Relaxed structures: BeLa on amorphous SiO2

The learned potential PET-MAD made the oxide and the electrode by melting and quenching. DFT then relaxed the atoms toward forces of 0.1 eV/Å.

A periodic stack of oxide and electrode (Be27La27O68Si34), relaxed in r2SCAN:
156
Lattice="10.5 0 0 0 10.5 0 0 0 26.0986" pbc="T T T"
O 6.642 7.898 0.124
O 9.062 9.042 0.066
O 2.025 5.938 0.171
O 8.623 3.384 0.263
Si 5.242 8.739 0.298
Si 3.097 2.728 0.704
O 6.712 1.629 0.936
Si 8.028 8.158 0.939
O 1.953 8.465 1.159
Si 8.051 2.405 1.436
O 2.293 1.607 1.539
O 8.843 6.822 1.471
O 9.167 1.288 1.849
O 3.694 3.811 1.76
O 4.998 9.007 1.885
O 7.535 8.78 2.369
O 0.207 9.658 2.62
Si 1.721 9.005 2.67
O 7.649 3.266 2.769
Si 9.952 0.542 3.06
Si 2.192 1.322 3.127
Si 8.984 6.582 3.058
Si 6.066 8.986 3.101
O 2.619 10.248 3.265
Si 3.775 3.823 3.376
O 0.655 1.491 3.619
O 2.134 7.724 3.603
O 9.95 5.352 3.655
O 7.551 6.379 3.806
O 3.081 2.435 3.911
O 5.301 3.821 3.863
O 3.027 5.166 3.907
O 6.29 10.38 3.866
O 9.797 7.66 4.046
Si 6.816 3.347 4.169
O 5.491 7.966 4.199
O 8.93 0.336 4.3
Si 2.596 6.549 4.615
Si 7.4 0.451 4.892
O 6.915 1.979 4.992
Si 10.241 6.353 4.966
O 7.384 4.337 5.313
Si 7.533 5.928 5.388
O 1.24 6.29 5.552
O 3.685 6.996 5.732
Si 5.188 7.856 5.853
O 9.034 6.2 6.067
O 6.349 6.622 6.244
O 7.517 10.323 6.357
La 9.771 0.213 7.363
La 2.444 7.717 8.072
La 5.934 10.045 8.178
La 2.906 1.966 8.864
La 7.116 2.582 9.293
La 6.069 6.397 9.343
La 9.385 7.745 9.28
Be 1.287 10.063 9.519
La 10.486 2.796 9.565
Be 8.453 0.129 10.009
Be 7.02 9.007 10.581
Be 10.345 0.172 10.956
La 4.112 9.062 11.133
La 2.323 5.447 11.202
La 4.588 2.698 11.289
Be 1.898 0.54 11.412
Be 6.819 0.453 11.473
Be 7.796 7.523 11.745
Be 8.835 1.408 11.909
La 0.862 8.057 11.936
Be 8.6 9.606 11.934
La 8.769 4.747 11.965
Be 6.981 2.218 12.761
Be 6.675 9.167 12.803
La 1.065 3.026 12.871
La 5.418 6.329 13.108
Be 3.259 0.412 13.253
Be 5.553 0.638 13.332
Be 7.746 0.376 13.565
Be 4.841 9.28 13.889
Be 8.695 2.32 14.136
Be 2.876 8.76 14.118
La 0.236 10.471 14.073
Be 7.016 3.776 14.177
Be 2.39 6.607 14.25
Be 0.549 5.495 14.53
La 8.665 7.627 14.629
La 4.131 3.49 14.682
Be 6.657 1.664 14.946
Be 8.991 4.605 14.943
Be 6.519 9.883 14.99
Be 6.931 5.284 15.604
Be 7.848 3.106 15.961
La 4.027 0.349 16.336
La 0.32 2.795 16.327
La 4.758 7.684 16.296
Be 10.159 5.765 16.532
La 2.542 5.337 16.931
La 1.255 8.386 16.928
Be 8.475 4.719 17.139
La 8.219 0.404 17.165
La 5.791 3.639 17.752
La 7.207 7.196 18.1
O 3.583 0.02 19.02
La 10.426 6.116 19.299
O 0.998 8.269 19.396
Si 4.656 9.197 19.449
O 8.001 0.567 19.773
O 6.064 6.685 20.033
Si 8.416 9.318 20.019
O 3.15 2.394 20.09
O 4.775 4.423 20.064
O 5.762 10.21 20.244
Si 2.99 0.79 20.336
O 5.847 2.266 20.478
O 1.544 0.174 20.627
Si 6.723 0.905 20.721
Si 0.794 9.218 20.677
O 9.778 9.676 20.841
Si 4.441 3.03 20.869
O 3.906 8.719 20.933
Si 5.441 5.635 21
O 7.525 8.681 21.282
O 3.877 0.666 21.714
O 6.547 4.904 22.031
O 4.155 5.968 21.998
O 1.123 8.377 22.052
O 7.378 1.074 22.22
Si 4.133 9.636 22.271
O 4.055 3.392 22.398
Si 6.959 8.541 22.767
O 5.594 9.434 22.951
Si 3.897 4.843 23.156
O 6.5 7.089 23.268
O 2.971 9.529 23.417
Si 1.483 8.893 23.542
Si 6.557 5.518 23.564
Si 7.756 1.65 23.683
O 8.691 2.985 23.688
O 8.217 8.847 23.731
O 2.429 4.992 23.817
O 0.239 9.777 24.134
O 5.134 5.015 24.224
O 6.345 1.895 24.445
O 7.817 5.194 24.535
O 8.607 0.675 24.657
O 1.634 7.744 24.658
Si 9.205 9.684 24.662
Si 8.932 4.057 24.901
O 10.449 4.686 24.901
Si 1.561 4.791 25.189
O 5.43 10.2 25.717
Si 5.7 1.3 25.803
O 2.029 3.38 25.805
O 4.019 7.835 25.84
O 4.293 2.049 25.986
Si 2.43 7.505 26.042

A periodic stack of oxide and electrode (Be27La27O68Si34), relaxed in r2SCAN:
156
Lattice="10.5 0 0 0 10.5 0 0 0 26.4123" pbc="T T T"
O 6.344 7.104 0.192
O 3.043 10.499 0.459
O 0.811 5.74 0.616
O 2.161 3.438 0.76
O 9.505 7.572 1.389
O 4.608 8.486 1.355
Si 6.016 7.754 1.658
Si 3.66 9.726 1.712
Si 10.461 6.353 1.866
O 7.203 8.827 1.909
O 9.45 10.115 2.135
O 1.093 1.299 2.226
Si 1.94 2.715 2.205
Si 8.749 8.664 2.34
O 9.519 5.149 2.444
O 2.369 9.116 2.47
O 4.576 0.227 2.591
O 9.322 2.398 2.603
Si 10.082 0.952 2.79
O 3.374 2.51 2.888
O 5.878 6.791 2.971
O 1.074 3.741 3.096
O 0.892 7.001 3.054
Si 9.957 3.783 3.198
Si 2.169 7.892 3.498
O 3.392 6.872 3.567
Si 4.26 1.398 3.651
O 8.749 8.035 3.838
O 5.613 2.12 4.16
Si 4.865 6.894 4.287
O 10.019 0.589 4.375
O 3.378 0.695 4.828
O 9.641 3.832 4.756
O 5.023 8.381 4.995
O 2.114 8.669 4.962
O 7.103 4.2 5.341
Si 8.765 7.72 5.428
Si 6.284 2.75 5.5
O 4.803 5.876 5.515
Si 2.594 10.086 5.695
Si 8.665 4.529 5.818
O 9.074 6.129 5.76
Si 10.141 10.477 5.857
O 9.791 8.88 5.984
O 7.388 1.735 6.112
O 1.205 0.215 6.248
O 7.35 7.911 6.157
Si 5.958 8.866 6.36
O 5.147 2.902 6.637
O 9.473 0.824 7.048
O 3.349 9.75 7.069
O 8.888 3.647 7.186
La 3.338 7.321 7.19
Si 8.361 1.994 7.501
La 5.683 4.989 7.669
La 5.274 0.837 8
La 2.012 3.28 8.892
La 1.483 0.012 9.01
La 6.821 7.47 9.039
Be 3.732 5.572 9.796
Be 3.673 1.474 10.292
Be 4.679 3.483 10.35
La 7.99 3.55 10.258
La 0.782 6.646 10.405
La 8.634 0.13 10.543
La 4.002 8.563 10.576
Be 5.761 5.285 10.702
Be 0.101 2.211 10.822
Be 5.576 1.538 11.283
Be 1.976 1.421 11.465
La 8.385 6.699 11.555
Be 3.723 2.668 12.13
Be 3.81 0.546 12.229
Be 5.729 3.461 12.226
Be 9.292 2.519 12.601
La 1.22 4.309 12.611
Be 0.28 0.963 12.674
Be 7.235 1.799 12.655
La 6.394 9.346 12.835
La 1.854 8.861 12.937
La 4.553 5.958 13.146
Be 9.488 9.071 13.255
Be 2.317 1.618 13.585
Be 5.258 1.717 13.558
Be 10.293 6.942 13.62
Be 8.87 0.712 13.667
Be 3.884 3.236 14.338
Be 10.437 2.197 14.414
La 7.479 4.11 14.463
Be 8.312 7.419 14.646
Be 0.158 0.019 14.732
Be 6.972 0.893 14.748
La 3.938 9.807 14.973
Be 8.536 9.649 15.116
Be 10.258 8.381 15.203
Be 6.197 7.44 15.679
La 2.875 6.184 15.933
Be 6.678 9.634 16.102
La 10.133 5.242 16.216
La 1.939 2.241 16.557
La 8.929 1.423 16.914
La 5.351 1.713 16.911
La 1.203 8.935 17.608
La 5.797 5.085 17.682
La 8.361 7.946 17.724
La 4.944 8.423 18.096
O 0.598 0.746 18.282
Si 9.077 4 18.633
O 9.436 2.416 19.517
La 1.313 5.134 19.508
O 7.547 4.19 19.601
Si 0.17 1.398 19.697
O 1.54 2.184 20.293
O 4.09 0.876 20.435
O 5.464 5.568 20.514
O 10.217 0.165 20.67
O 9.775 7.975 20.805
Si 3.021 2.069 20.945
O 3.674 3.56 20.892
Si 7.004 4.922 20.914
O 0.221 5.583 21.441
O 8.041 5.995 21.501
Si 4.736 4.566 21.642
Si 9.985 9.394 21.614
Si 9.554 6.597 21.754
Si 4.074 0.206 21.968
O 6.219 3.96 22.043
O 3.366 9.249 21.98
O 3.023 1.411 22.459
O 8.61 9.476 22.506
O 0.796 9.251 22.568
O 5.444 0.151 22.825
O 3.891 5.21 22.836
Si 2.246 8.824 23.109
O 9.51 7.19 23.304
O 2.341 7.246 23.432
Si 8.53 8.407 23.767
O 9.755 1.423 23.887
Si 3.331 6.123 24.061
O 7.123 7.672 24.091
O 2.635 9.649 24.438
Si 5.675 0.254 24.453
O 4.617 6.87 24.687
O 7.153 0.874 24.754
Si 8.752 0.571 24.93
O 4.385 1.106 24.975
O 8.932 9.436 24.983
O 2.533 5.185 25.124
O 1.661 1.443 25.189
Si 0.153 2.02 25.162
Si 5.901 7.724 25.164
O 5.547 9.314 25.193
Si 2.922 0.457 25.346
O 0.326 3.631 25.364
O 9.561 1.291 26.2
Si 1.463 4.52 26.164

A periodic stack of oxide and electrode (Be27La27O68Si34), relaxed in r2SCAN:
156
Lattice="10.5 0 0 0 10.5 0 0 0 26.631" pbc="T T T"
O 1.348 5.292 0.363
Si 0.263 6.511 0.376
O 1.071 7.891 0.49
O 5.672 8.055 0.731
O 3.853 4.333 0.758
Si 3.952 2.7 0.863
O 1.832 10.323 1.052
Si 1.315 1.343 1.248
O 2.579 2.265 1.591
O 9.707 6.519 1.591
O 5.205 2.066 1.653
O 6.49 10.173 2.035
Si 6.146 8.582 2.186
O 0.264 1.414 2.449
O 7.476 7.71 2.609
Si 5.851 1.018 2.712
Si 8.76 6.747 2.867
O 8.366 5.23 3.329
O 4.976 8.461 3.309
O 7.038 1.802 3.46
O 4.803 0.526 3.838
Si 0.147 1.854 3.99
O 10.34 3.467 4.019
O 9.576 7.431 4.119
Si 9.066 4.343 4.492
Si 4.476 9.532 4.476
O 9.313 1.153 4.592
O 2.882 9.621 4.742
O 1.437 1.418 4.837
Si 7.832 1.769 4.858
O 1.35 6.272 5.046
O 7.999 3.365 5.232
Si 10.355 6.736 5.412
Si 1.968 0.093 5.704
O 9.43 5.381 5.683
O 5.333 9.282 5.823
La 7.772 8.955 6.014
O 7.262 0.946 6.092
O 3.32 4.471 6.103
O 0.647 9.771 6.111
Si 2.349 5.771 6.308
O 10.022 7.637 6.708
O 3.128 7.088 6.759
O 2.81 0.698 6.939
Si 4.648 4.125 7.348
La 5.171 0.959 7.417
O 1.244 5.213 7.372
La 7.535 4.688 7.577
Si 10.436 9.231 7.598
La 1.955 2.955 7.953
La 4.92 7.325 7.983
La 9.009 1.456 8.275
La 0.174 6.309 9.047
La 7.752 9.315 9.692
La 1.817 9.719 9.966
Be 9.996 3.717 10.077
Be 6.68 1.742 10.164
Be 4.433 0.91 10.333
La 4.394 3.937 10.574
Be 2.458 1.84 10.834
Be 1.451 3.717 10.834
Be 0.303 1.82 10.912
Be 8.634 2.32 10.887
La 7.213 5.079 11.117
La 5.347 8.704 11.671
Be 5.667 1.178 11.927
La 2.18 6.515 11.989
Be 7.216 2.439 12.347
Be 3.618 0.868 12.362
Be 1.427 0.724 12.528
La 8.931 0.199 12.765
Be 2.181 2.715 12.846
La 8.896 7.441 12.802
Be 2.791 9.443 13.135
La 9.793 3.898 13.189
Be 4.979 5.81 13.159
Be 2.772 4.524 13.938
Be 3.899 7.806 13.874
Be 7.038 5.46 14.127
Be 0.933 9.743 14.148
La 5.203 3.02 14.276
Be 5.947 7.263 14.334
Be 2.648 0.766 14.387
Be 0.572 1.485 14.516
La 5.555 10.372 14.557
Be 3.906 6.027 14.946
Be 2.191 2.788 15.045
La 1.027 6.803 15.138
Be 2.926 9.11 15.304
Be 8.586 5.012 15.606
Be 4.56 7.829 15.825
La 8.351 7.979 15.975
Be 2.972 4.541 16.106
La 8.081 2.014 16.417
La 5.936 5.575 16.953
La 1.113 10.496 17.007
La 0.286 3.608 17.074
La 4.227 2.316 17.42
La 5.407 9.763 17.707
La 2.686 6.934 17.784
O 6.195 1.849 18.847
Si 9.38 0.861 19.033
O 10.114 2.415 19.436
O 0.068 10.197 19.591
O 0.252 7.439 19.927
O 0.699 4.71 20.091
Si 6.681 1.22 20.227
O 8.26 0.861 20.273
O 5.831 10.265 20.337
Si 0.16 8.95 20.625
Si 10.483 3.325 20.69
Si 0.796 6.173 20.817
O 2.363 6.576 21.088
O 4.161 8.518 21.447
O 9.305 8.933 21.479
O 6.349 2.019 21.625
O 9.249 3.868 21.626
O 1.511 9 21.568
O 0.954 2.486 21.69
Si 5.432 9.476 21.713
Si 2.721 7.955 21.916
O 10.485 6.076 22.22
O 6.73 8.602 22.154
Si 8.242 8.927 22.665
O 5.039 0.12 22.809
Si 9.707 4.8 22.89
Si 5.659 1.628 23.034
Si 0.846 2.473 23.311
O 4.61 2.791 23.435
O 8.191 10.346 23.416
O 2.795 7.575 23.484
O 0.287 3.942 23.748
O 8.488 5.297 23.817
O 8.742 7.875 23.763
O 10.339 1.383 23.921
O 2.251 2.042 23.937
O 6.573 1.533 24.375
Si 3.484 2.829 24.59
O 5.087 7.992 24.736
Si 7.552 0.337 24.822
Si 8.59 6.631 24.75
Si 3.502 7.803 24.92
O 2.933 4.299 24.968
Si 10.242 0.884 25.452
O 9.919 6.451 25.635
O 2.846 9.113 25.592
O 6.886 9.593 25.599
O 0.314 9.872 25.575
O 7.296 6.907 25.676
O 8.676 0.916 25.823
Si 6.248 8.139 25.851
O 3.984 2.127 25.966
O 3.342 6.594 25.966
Si 2.85 5.126 26.366
O 0.577 1.808 26.499
Si 1.52 9.288 26.49

A periodic stack of oxide and electrode (Be27La27O68Si34), relaxed in r2SCAN:
156
Lattice="10.5 0 0 0 10.5 0 0 0 26.5207" pbc="T T T"
O 0.439 2.567 0.433
O 9.063 4.493 0.507
Si 5.022 5.159 0.554
O 8.684 9.035 0.654
O 7.545 2.419 0.784
O 2.929 1.992 1.062
O 1.054 5.042 1.082
Si 10.409 3.907 1.16
O 5.097 6.577 1.344
Si 3.986 7.768 1.375
O 4.474 4.039 1.564
O 2.545 7.093 1.635
O 10.441 7.383 1.703
O 5.359 1.56 1.934
Si 9.612 8.75 1.943
Si 4.074 2.553 2.046
Si 1.17 6.385 1.974
Si 6.891 1.996 2.2
O 0.074 10.008 2.273
O 4.208 8.797 2.577
O 10.155 3.651 2.754
O 7.791 0.834 2.916
O 8.637 8.569 3.229
O 6.82 3.223 3.285
O 1.089 5.799 3.529
O 7.849 6.022 3.475
O 3.551 2.663 3.555
Si 0.638 10.215 3.806
O 1.625 0.976 3.862
Si 0.348 4.392 4.014
Si 7.651 7.574 3.987
O 6.191 8.126 4.029
Si 4.694 8.752 4.131
O 1.18 8.829 4.326
Si 8.339 0.718 4.448
Si 2.419 2.179 4.62
O 4.808 10.314 4.574
O 9.81 0.148 4.71
O 1.382 3.456 4.766
Si 6.979 3.043 4.898
Si 8.254 5.529 4.996
O 8.392 2.229 5.091
O 9.733 4.894 5.092
O 3.876 7.883 5.183
O 7.279 10.431 5.401
O 5.821 2.113 5.517
O 8.182 7.106 5.541
O 7.149 4.503 5.574
Si 5.73 0.479 5.72
La 1.811 7.274 5.798
O 2.956 1.845 6.064
O 5.278 0.075 7.195
La 9.761 0.705 7.613
La 8.832 7.806 8.02
La 2.973 0.799 8.104
Si 1.142 8.977 8.336
La 9.951 3.812 8.592
La 3.486 4.066 8.699
La 4.4 7.733 8.672
La 6.729 0.496 9.058
La 1.487 6.289 9.524
La 6.925 5.255 10.037
Be 6.806 8.208 10.125
La 9.5 9.321 10.665
Be 4.102 5.676 10.953
La 0.605 2.227 11.377
La 4.443 2.272 11.521
Be 5.189 7.45 11.489
Be 5.846 9.568 11.549
La 2.731 9.82 11.582
Be 2.401 4.366 11.836
La 7.809 2.103 11.907
La 9.494 5.904 12.128
Be 7.202 7.947 12.144
La 6.178 5.186 13.315
La 2.605 6.818 13.293
Be 7.136 9.846 13.395
Be 5.048 10.411 13.375
Be 5.508 8.342 13.483
Be 0.904 4.06 13.749
La 10.178 9.339 13.89
Be 3.027 3.611 14.053
Be 3.876 1.529 14.207
Be 9.836 2.341 14.193
Be 7.506 7.66 14.177
Be 1.56 1.884 14.315
Be 8.299 0.863 14.573
Be 6.088 1.24 14.665
Be 0.237 5.81 14.785
Be 5.081 3.094 15.009
Be 9.176 4.408 14.953
Be 4.965 7.163 15.245
Be 4.103 5.03 15.272
Be 9.077 6.889 15.431
La 2.931 9.677 15.492
Be 1.922 4.89 15.618
Be 0.43 3.314 15.734
Be 0.092 1.087 15.87
Be 0.893 7.34 15.948
La 6.867 9.285 16.291
La 7.975 2.465 16.829
La 6.724 5.453 16.8
La 2.939 2.585 17.073
La 3.292 6.541 17.586
La 10.21 5.349 17.698
La 0.16 9.344 17.971
O 4.043 4.39 18.41
Si 6.95 4.194 19.773
O 2.931 2.469 19.93
Si 4.02 3.805 19.892
O 8.223 2.997 19.961
O 5.512 3.494 20.413
O 0.342 3.448 20.457
O 2.893 4.649 20.806
O 9.891 1.038 20.889
Si 9.463 2.629 20.918
Si 1.912 3.325 20.93
O 0.568 9.123 20.904
O 7.202 5.251 21.06
O 9.171 6.982 21.11
Si 10.179 8.019 21.81
Si 10.426 10.378 21.863
Si 7.976 6.258 22.006
O 1.846 2.769 22.446
O 9.025 2.93 22.438
O 9.371 9.293 22.512
O 7.113 7.474 22.668
O 0.537 7.184 22.896
O 0.821 0.422 23.1
O 8.663 5.437 23.231
O 2.654 4.895 23.551
Si 9.103 3.948 23.685
Si 1.71 3.621 23.817
O 5.242 9.183 23.909
Si 6.644 8.291 23.979
O 0.159 3.964 24.135
O 3.577 7.228 24.118
Si 0.671 7.485 24.495
O 1.484 8.875 24.61
Si 0.893 10.362 24.641
O 7.687 9.265 24.69
Si 2.95 5.9 24.758
O 8.134 3.421 24.869
Si 4.588 8.124 24.985
O 6.01 7.278 25.117
O 2.34 3.013 25.165
O 9.722 7.701 25.168
O 1.476 6.35 25.294
O 9.912 10.371 25.274
Si 8.986 9.091 25.593
O 1.824 0.64 25.667
O 3.92 5.324 25.894
Si 1.88 2.067 26.39
Si 7.76 3.76 26.41
O 4.009 8.522 26.443
O 6.452 4.691 26.494

A periodic stack of oxide and electrode (Be27La27O68Si34), relaxed in r2SCAN:
156
Lattice="10.5 0 0 0 10.5 0 0 0 26.7962" pbc="T T T"
Si 0.68 0.467 0.146
O 5.72 4.538 0.171
Si 0.752 6.106 0.543
O 1.362 1.84 0.757
Si 0.456 3.206 0.8
O 4.36 8.502 0.93
O 7.447 9.996 0.892
O 1.112 4.64 1.16
O 0.877 9.796 1.268
Si 5.601 5.338 1.549
O 4.14 6.04 1.71
O 6.856 6.44 1.724
O 0.459 7.21 1.72
O 9.777 2.986 1.915
Si 4.003 7.595 2.199
Si 1.046 8.591 2.326
Si 7.543 10.339 2.457
O 9.091 0.252 2.794
O 6.497 1.039 2.791
O 2.561 8.138 2.771
O 6.096 4.565 2.933
Si 7.298 5.691 3.14
O 8.777 5.075 3.169
Si 9.513 3.66 3.356
O 7.167 9.093 3.447
O 4.895 7.643 3.547
O 0.43 9.185 3.754
O 4.428 10.178 3.815
Si 10.149 0.123 4.011
Si 5.391 0.931 3.978
O 0.455 3.876 4.091
O 0.835 1.27 4.174
O 4.4 2.213 4.209
Si 6.282 8.059 4.331
O 8.636 2.708 4.355
O 7.158 6.681 4.407
Si 0.969 2.679 5.055
O 9.273 0.343 5.392
O 6.245 0.842 5.391
La 3.379 9.052 5.412
Si 3.785 2.209 5.717
O 2.406 3.076 5.66
Si 8.948 1.927 5.764
O 5.737 8.506 5.78
O 3.362 0.758 6.341
O 10.384 2.543 6.288
O 5.006 2.748 6.695
Si 6.246 1.637 6.812
O 7.797 2.208 6.858
Si 5.41 8.061 7.649
O 5.962 0.811 8.145
La 9.995 8.149 8.483
La 3.65 0.619 8.839
La 7.007 6.033 9.104
La 0.758 4.452 9.193
La 3.044 7.415 9.517
La 7.06 9.772 9.721
La 9.39 2.242 10.411
Be 0.345 6.883 10.992
Be 8.753 7.709 11.253
Be 1.763 2.37 11.448
La 0.649 9.926 11.545
La 4.015 4.519 11.897
La 8.212 4.897 11.998
Be 2.002 7.264 12.507
La 5.53 7.809 12.532
La 6.707 1.419 12.58
La 3.616 10.282 12.639
Be 8.53 9.358 12.704
Be 10.13 7.532 12.9
La 0.661 4.746 13.095
Be 2.453 2.356 13.615
Be 8.157 7.519 13.719
Be 5.785 3.804 14.346
Be 6.907 5.78 14.319
Be 2.928 6.445 14.413
Be 1.122 7.741 14.427
La 9.572 1.437 14.589
Be 3.509 4.037 14.632
Be 9.732 8.855 14.567
Be 7.542 9.501 14.626
Be 4.39 2.07 14.661
Be 4.864 5.62 14.668
Be 7.817 3.875 14.919
Be 5.561 0.171 14.995
Be 6.407 2.116 15.49
La 2.48 10.269 15.504
Be 6.276 5.097 16.225
La 9.215 6.196 16.2
Be 4.729 3.673 16.325
Be 1.859 6.886 16.303
La 5.547 8.012 16.348
Be 7.231 0.27 16.431
Be 3.681 5.581 16.399
Be 0.374 8.589 16.404
Be 8.67 9.085 16.513
La 1.524 3.606 16.645
La 7.655 3.152 17.816
La 4.633 1.184 17.864
La 10.028 0.621 18.079
La 3.153 8.296 18.875
Si 10.227 4.244 19.233
La 4.809 5.02 19.239
La 7.274 8.051 19.384
La 10.387 8.194 19.357
O 0.842 3.103 19.844
O 0.399 5.571 19.952
O 8.775 3.879 20.073
O 6.886 5.734 20.207
Si 1.628 6.317 20.842
O 3.047 9.324 20.852
O 2.179 1.266 21.076
Si 7.779 4.71 21.096
Si 9.602 0.218 21.311
Si 1.065 2.421 21.321
O 8.911 7.716 21.295
O 2.905 5.284 21.365
O 10.175 1.74 21.748
O 0.494 9.779 21.674
Si 2.081 10.25 21.704
O 6.692 3.712 21.795
O 8.73 5.308 22.244
O 0.67 6.561 22.2
Si 9.544 6.724 22.4
O 8.406 0.055 22.48
O 1.609 3.402 22.51
Si 2.897 4.362 22.738
O 4.27 3.469 22.776
Si 5.861 3.177 23.08
O 6.352 1.632 23.295
O 2.511 10.391 23.269
Si 7.769 0.894 23.699
O 2.721 5.342 24.036
O 9.334 7.08 23.974
O 8.84 2.013 24.234
O 6.154 3.987 24.435
O 2.062 8.025 24.354
Si 2.401 9.602 24.651
Si 2.717 6.665 24.98
O 7.531 10.475 25.017
O 4.24 7.026 25.406
O 3.818 9.634 25.445
Si 8.873 6.79 25.485
O 7.617 5.766 25.576
O 1.321 10.367 25.592
Si 9.113 2.305 25.792
Si 6.871 4.353 25.823
O 6.2 8.529 25.894
O 10.344 3.318 26.09
O 8.692 8.27 26.138
Si 4.646 8.425 26.123
Si 7.521 9.376 26.196
O 7.79 3.099 26.334
O 9.969 6.047 26.401
O 2.007 6.489 26.422
O 9.635 0.928 26.576

A periodic stack of oxide and electrode (Be27La27O68Si34), relaxed in r2SCAN:
156
Lattice="10.5 0 0 0 10.5 0 0 0 24.7538" pbc="T T T"
Si 6.807 10.353 0.021
Si 6.568 5.258 0.419
Si 3.817 6.28 0.39
O 2.924 4.94 0.666
Si 4.112 0.492 0.782
O 9.092 3.103 0.753
O 5.427 10.006 0.831
O 5.291 6.037 0.973
Si 0.276 7.499 1.047
O 8.043 10.174 1.052
O 0.61 5.923 1.152
O 3.26 7.513 1.241
O 9.158 7.573 1.189
O 2.819 10.114 1.172
Si 1.635 4.792 1.647
O 7.693 5.322 1.586
O 0.955 3.309 1.69
O 4.125 1.799 1.756
Si 2.659 8.764 2.044
Si 9.95 2.762 2.107
O 1.068 8.402 2.16
O 9.881 1.118 2.333
Si 8.36 6.627 2.251
Si 8.45 0.326 2.489
O 7.428 1.497 2.9
O 7.179 7.446 3.002
O 2.069 5.109 3.182
Si 4.405 2.307 3.257
O 9.5 6.301 3.341
O 3.471 9.076 3.406
O 5.703 3.298 3.458
O 9.434 3.484 3.461
O 8.291 9.711 3.674
O 5.101 1.09 4.132
Si 6.538 2.021 4.132
O 3.15 2.896 4.069
Si 7.412 8.453 4.245
Si 2.224 4.177 4.486
Si 4.185 8.752 4.837
O 5.893 8.79 4.811
Si 9.764 6.591 4.902
O 0.929 3.355 5.003
O 0.802 7.031 5.14
Si 9.73 3.462 5.154
O 3.623 7.287 5.219
O 8.506 7.691 5.303
O 7.032 1.979 5.623
O 9.49 5.146 5.623
O 2.642 5.094 5.749
O 3.663 9.807 5.96
Si 2.249 6.777 6.07
La 1.663 1.182 6.258
La 5.43 0.637 6.862
La 8.674 1.881 7.722
La 4.601 4.972 7.897
La 8.54 8.718 7.912
La 8.449 5.151 8.063
Be 3.389 2.239 8.389
La 2.555 8.873 8.413
La 1.36 4.903 8.524
Be 10.496 0.078 8.853
Be 1.363 1.831 9.035
Be 3.283 0.785 9.979
Be 8.525 0.145 10.18
La 5.976 2.211 10.174
La 6.149 5.958 10.407
Be 3.195 6.518 10.357
La 5.832 9.236 10.54
La 10.076 7.546 10.888
La 9.59 3.396 11.102
La 3.223 3.651 11.267
La 0.426 0.725 11.652
Be 8.28 9.73 12.261
Be 8.228 5.562 12.61
La 2.995 8.527 12.643
La 6.98 1.796 13.071
Be 7.985 7.73 13.202
La 0.586 5.687 13.476
La 3.979 1.192 13.578
Be 6.17 9.121 13.573
Be 10.013 9.175 13.564
Be 1.442 2.695 13.928
Be 9.857 2.706 13.874
La 5.548 5.792 13.973
Be 9.399 0.698 14.241
Be 1.023 0.132 14.431
Be 8.388 4.16 14.371
Be 8.063 9.555 14.389
Be 8.279 6.185 14.652
Be 1.009 8.507 15.022
Be 9.326 7.866 15.088
Be 4.677 8.672 15.095
Be 2.868 7.207 15.422
Be 7.119 7.943 15.424
Be 0.391 1.76 15.555
Be 8.647 2.395 15.617
Be 6.577 3.331 15.617
Be 10.432 3.86 15.645
La 3.231 3.877 15.949
La 6.235 0.281 16.466
La 9.491 10.119 16.92
La 2.496 10.293 16.862
La 8.009 5.299 17.248
La 0.743 6.55 17.204
La 4.97 7.169 17.619
O 7.327 0.268 18.863
O 9.487 1.6 19.209
O 6.643 6.348 19.191
O 1.861 1.842 19.317
Si 6.437 9.358 19.515
O 4.553 2.482 19.774
O 1.341 5.905 19.842
Si 7.995 1.364 19.874
O 7.154 2.752 19.949
Si 0.344 2.006 19.988
Si 3.096 2.172 20.391
O 0.131 3.565 20.458
O 7.678 8.796 20.635
Si 5.75 3.128 20.694
O 5.548 4.71 20.838
Si 6.473 6.06 20.751
Si 1.337 4.552 20.876
O 5.777 10.178 20.901
O 2.625 3.593 21.049
O 3.158 7.288 21.108
O 0.423 1.016 21.236
Si 1.616 6.878 21.198
O 8.078 0.763 21.39
O 3.265 0.964 21.423
O 7.905 5.681 21.454
O 5.649 7.197 21.638
O 0.741 8.144 21.649
Si 7.174 9.915 21.733
O 5.644 2.544 22.215
O 1.317 5.563 22.161
Si 4.227 7.61 22.296
O 3.939 9.159 22.72
Si 3.268 0.138 22.806
Si 0.313 0.722 22.807
Si 8.485 5.942 22.941
O 9.112 7.414 22.944
Si 10.353 8.402 23.008
O 9.83 9.944 23.048
O 8.011 3.009 23.055
O 1.721 0.099 23.275
O 7.008 9.612 23.33
O 10.447 2.143 23.505
O 9.581 4.84 23.493
Si 6.517 2.707 23.566
O 3.902 6.666 23.574
Si 9.346 3.276 23.916
O 7.204 6.027 23.913
O 3.984 0.979 23.994
O 0.709 8.05 24.335
O 6.632 1.405 24.461
O 6.044 3.834 24.622
